Relaxed surfaces of SiMgCu2S4 (I-42m)

Miller indices refer to the conventional cell with roughly a = 5.4 Å, c = 10.2 Å. A slab's termination, or an adsorbate's site, needn't be the most stable one. Unless it was free, the lattice is the bulk crystal's, which may come from another functional.

A (001) slab (6 Cu, 3 Mg, 12 S and 3 Si atoms), relaxed in r2SCAN:
24
Lattice="5.3912 0 0 0 5.3912 0 0 0 29.6635" pbc="T T F"
Cu 0 2.696 8.149
S 4.061 1.066 8.38
S 1.331 4.325 8.38
Si 0 0 9.698
Mg 2.696 2.696 9.706
S 1.199 1.218 11.007
S 4.192 4.173 11.007
Cu 2.696 0 12.261
Cu 0 2.696 12.283
S 3.905 1.481 13.544
S 1.486 3.911 13.544
Mg 0 0 14.832
Si 2.696 2.696 14.832
S 1.486 1.481 16.119
S 3.905 3.911 16.119
Cu 2.696 0 17.403
Cu 0 2.696 17.38
S 4.192 1.218 18.656
S 1.199 4.173 18.656
Si 0 0 19.966
Mg 2.696 2.696 19.958
S 1.331 1.066 21.284
S 4.061 4.325 21.284
Cu 0 2.696 21.514

A (001) slab (6 Cu, 3 Mg, 12 S and 3 Si atoms), relaxed in r2SCAN with the first 8 atoms held:
24
Lattice="5.3912 0 0 0 5.3912 0 0 0 28.3933" pbc="T T F"
Cu 2.696 0 12.274
Cu 0 2.696 12.274
S 4.179 1.213 13.545
S 1.213 4.179 13.545
Si 0 0 14.832
Mg 2.696 2.696 14.832
S 1.213 1.213 16.119
S 4.179 4.179 16.119
Cu 2.696 0 7.476
Cu 0 2.696 7.476
S 3.916 1.476 8.318
S 1.476 3.916 8.318
Mg 0 0 9.653
Si 2.696 2.696 9.751
S 1.462 1.462 10.97
S 3.929 3.929 10.97
Cu 2.696 0 17.474
Cu 0 2.696 17.474
S 3.916 1.475 18.669
S 1.475 3.916 18.669
Mg 0 0 20.109
Si 2.696 2.696 20.053
S 1.507 1.507 21.268
S 3.884 3.884 21.268
